Relaxed structures: P-6m2 WN(10-10) on Fm-3m TiN(100)

9 cells of WN(10-10) on 8 of TiN(100), with [0001] along [001]; the film is strained by −0.8% and −2.3% in the plane and +1.7% along its normal. The learned potential PET-MAD placed the film on the substrate, for up to three pairs of terminations. DFT then relaxed up to 6 Å on each side of the interface, with the rest of the substrate held and the rest of the film rigid, and the same atoms of each slab alone.

The interface (93 N, 48 Ti and 45 W atoms), relaxed in r2SCAN+rVV10:
186
Lattice="5.9858 5.9858 0 -5.9858 5.9858 0 0 0 38.4" pbc="T T F"
N -2.991 2.993 7.38
N 0.001 2.993 7.38
N -5.984 5.985 7.38
N -2.992 5.985 7.38
N 0.001 5.985 7.38
N 2.994 5.985 7.38
N -2.992 8.978 7.38
N 0.001 8.978 7.38
Ti -1.496 4.487 7.562
Ti 1.496 4.487 7.562
Ti -4.489 7.48 7.562
Ti -1.496 7.48 7.562
Ti 1.496 7.48 7.562
Ti 4.489 7.48 7.562
Ti -1.496 10.473 7.562
Ti 1.496 10.473 7.562
N -1.497 4.488 9.543
N 1.496 4.488 9.543
N -4.49 7.481 9.543
N -1.497 7.481 9.543
N 1.496 7.481 9.543
N 4.489 7.481 9.543
N -1.497 10.473 9.543
N 1.496 10.473 9.543
Ti -0.002 2.991 9.563
Ti 2.991 2.991 9.563
Ti -2.995 5.984 9.563
Ti -0.002 5.984 9.563
Ti 2.991 5.984 9.563
Ti 5.984 5.984 9.563
Ti -0.002 8.977 9.563
Ti 2.991 8.977 9.563
Ti 1.494 1.496 11.643
Ti -1.499 4.489 11.643
Ti 1.494 4.489 11.643
Ti 4.487 4.489 11.643
Ti -1.499 7.482 11.643
Ti 1.494 7.482 11.643
Ti 4.487 7.482 11.643
Ti 1.494 10.475 11.643
N -0.001 2.992 11.673
N 2.992 2.992 11.673
N -2.993 5.984 11.673
N -0.001 5.984 11.673
N 2.992 5.984 11.673
N 5.985 5.984 11.673
N -0.001 8.977 11.673
N 2.992 8.977 11.673
Ti 0.01 0.011 13.817
N 1.494 1.495 13.758
Ti 0.012 2.978 13.817
Ti 2.978 2.979 13.818
N -1.499 4.488 13.763
N 1.495 4.493 13.762
N 4.487 4.488 13.763
Ti -3.008 5.999 13.817
Ti -0.001 5.985 13.781
Ti 2.99 5.984 13.778
N -1.494 7.482 13.762
N 1.494 7.481 13.764
N 4.482 7.481 13.762
Ti -0.003 8.976 13.778
Ti 2.99 8.976 13.779
N 1.494 10.469 13.762
Ti 1.491 1.491 15.876
N -2.994 2.993 15.95
N -0.004 2.992 15.947
N 2.991 2.992 15.946
Ti -1.501 4.487 15.924
Ti 4.49 4.49 15.925
Ti 1.493 4.567 15.907
N -2.995 5.983 15.948
Ti -1.42 7.479 15.908
Ti 1.494 7.481 15.924
Ti 4.408 7.479 15.91
Ti 1.493 10.396 15.91
N -0.005 5.982 15.951
N 2.992 5.982 15.951
N 5.982 5.983 15.951
N -0.005 8.979 15.95
N -1.5 4.486 17.916
N 1.492 4.497 17.948
N 4.485 4.486 17.922
N -1.489 7.479 17.948
N 4.474 7.481 17.947
N 1.494 10.461 17.946
Ti 0.009 0.011 17.997
N 1.494 1.494 17.975
Ti 0.014 2.977 17.985
Ti 2.978 2.98 17.979
Ti -3.01 6.001 17.989
N 1.493 7.479 17.956
Ti -0.005 5.98 18.293
Ti 2.99 5.981 18.316
Ti -0.004 8.975 18.314
Ti 2.988 8.974 18.291
N -2.558 3.416 20.286
N -0.475 5.499 20.287
N 3.433 5.488 20.289
N -0.488 9.409 20.288
N -0.486 1.463 20.417
N 1.461 3.42 20.411
N -4.508 5.487 20.419
N -2.555 7.433 20.412
N 1.471 7.444 20.538
W -0.518 3.45 21.12
W -2.522 5.454 21.121
W -2.528 9.431 21.122
W -0.515 11.444 21.128
W 1.475 5.453 21.153
W -4.514 7.444 21.203
W -0.52 7.449 21.153
W 3.464 7.443 21.153
W 1.47 9.437 21.152
N -1.537 2.459 22.811
N -3.514 4.436 22.812
N 0.475 4.47 22.811
N -1.503 6.448 22.811
N 2.486 6.429 22.844
N 0.456 8.459 22.844
N -1.52 10.438 22.768
N -5.495 6.464 22.855
N -3.536 8.423 22.852
W 0.461 2.468 23.628
W 2.478 4.44 23.622
W -1.52 4.452 23.609
W -3.505 6.434 23.628
W 4.473 6.439 23.623
W 0.479 6.452 23.634
W 2.464 8.437 23.633
W -1.533 8.451 23.622
W 0.466 10.446 23.623
N -0.523 1.457 25.287
N -2.518 3.453 25.287
N 1.472 3.453 25.287
N -4.514 5.448 25.287
N -0.523 5.448 25.287
N 3.467 5.448 25.287
N -2.518 7.443 25.287
N 1.472 7.443 25.287
N -0.523 9.438 25.287
W -0.521 3.456 26.131
W -2.517 5.451 26.131
W 1.474 5.451 26.131
W -4.512 7.447 26.131
W -0.521 7.447 26.131
W 3.469 7.447 26.131
W -2.517 9.442 26.131
W 1.474 9.442 26.131
W -0.521 11.437 26.131
N -1.518 2.462 27.783
N -3.513 4.457 27.783
N 0.478 4.457 27.783
N -5.508 6.452 27.783
N -1.518 6.452 27.783
N 2.473 6.452 27.783
N -3.513 8.448 27.783
N 0.478 8.448 27.783
N -1.518 10.443 27.783
W 0.477 2.463 28.642
W -1.518 4.459 28.642
W 2.473 4.459 28.642
W -3.513 6.454 28.642
W 0.477 6.454 28.642
W 4.468 6.454 28.642
W -1.518 8.449 28.642
W 2.473 8.449 28.642
W 0.477 10.445 28.642
N -0.523 1.463 30.31
N -2.519 3.458 30.31
N 1.472 3.458 30.31
N -4.514 5.453 30.31
N -0.523 5.453 30.31
N 3.467 5.453 30.31
N -2.519 7.448 30.31
N 1.472 7.448 30.31
N -0.523 9.444 30.31
W -0.522 3.458 31.047
W -2.518 5.453 31.047
W 1.473 5.453 31.047
W -4.513 7.448 31.047
W -0.522 7.448 31.047
W 3.468 7.448 31.047
W -2.518 9.443 31.047
W 1.473 9.443 31.047
W -0.522 11.439 31.047

The strained slab of P-6m2 WN(10-10) alone (45 N and 45 W atoms), relaxed in r2SCAN+rVV10:
90
Lattice="5.9858 5.9858 0 -5.9858 5.9858 0 0 0 24" pbc="T T F"
N -0.538 1.456 6.665
N -2.533 3.451 6.665
N 1.457 3.451 6.665
N -4.528 5.446 6.665
N -0.538 5.446 6.665
N 3.453 5.446 6.665
N -2.533 7.441 6.665
N 1.457 7.441 6.665
N -0.538 9.437 6.665
W 1.457 1.456 7.386
W -0.538 3.451 7.386
W 3.452 3.451 7.386
W -2.534 5.447 7.386
W 1.457 5.447 7.386
W 5.448 5.447 7.386
W -0.538 7.442 7.386
W 3.452 7.442 7.386
W 1.457 9.437 7.386
N 0.459 0.459 9.069
N -1.536 2.455 9.069
N 2.455 2.455 9.069
N -3.531 4.45 9.069
N 0.459 4.45 9.069
N 4.45 4.45 9.069
N -1.536 6.445 9.069
N 2.455 6.445 9.069
N 0.459 8.44 9.069
W 0.459 2.454 9.871
W -1.537 4.449 9.871
W 2.454 4.449 9.871
W -3.532 6.444 9.871
W 0.459 6.444 9.871
W 4.449 6.444 9.871
W -1.537 8.44 9.871
W 2.454 8.44 9.871
W 0.459 10.435 9.871
N -0.538 1.455 11.533
N -2.534 3.451 11.533
N 1.457 3.451 11.533
N -4.529 5.446 11.533
N -0.538 5.446 11.533
N 3.452 5.446 11.533
N -2.534 7.441 11.533
N 1.457 7.441 11.533
N -0.538 9.436 11.533
W 1.459 1.459 12.378
W -0.537 3.454 12.378
W 3.454 3.454 12.378
W -2.532 5.449 12.378
W 1.459 5.449 12.378
W 5.449 5.449 12.378
W -0.537 7.444 12.378
W 3.454 7.444 12.378
W 1.459 9.44 12.378
N 0.462 0.465 14.029
N -1.533 2.46 14.029
N 2.458 2.46 14.029
N -3.528 4.455 14.029
N 0.462 4.455 14.029
N 4.453 4.455 14.029
N -1.533 6.45 14.029
N 2.458 6.45 14.029
N 0.462 8.446 14.029
W 0.462 2.462 14.888
W -1.533 4.457 14.888
W 2.457 4.457 14.888
W -3.528 6.452 14.888
W 0.462 6.452 14.888
W 4.453 6.452 14.888
W -1.533 8.447 14.888
W 2.457 8.447 14.888
W 0.462 10.443 14.888
N -0.539 1.461 16.556
N -2.534 3.456 16.556
N 1.456 3.456 16.556
N -4.529 5.451 16.556
N -0.539 5.451 16.556
N 3.452 5.451 16.556
N -2.534 7.446 16.556
N 1.456 7.446 16.556
N -0.539 9.442 16.556
W 1.458 1.46 17.293
W -0.538 3.456 17.293
W 3.453 3.456 17.293
W -2.533 5.451 17.293
W 1.458 5.451 17.293
W 5.448 5.451 17.293
W -0.538 7.446 17.293
W 3.453 7.446 17.293
W 1.458 9.441 17.293
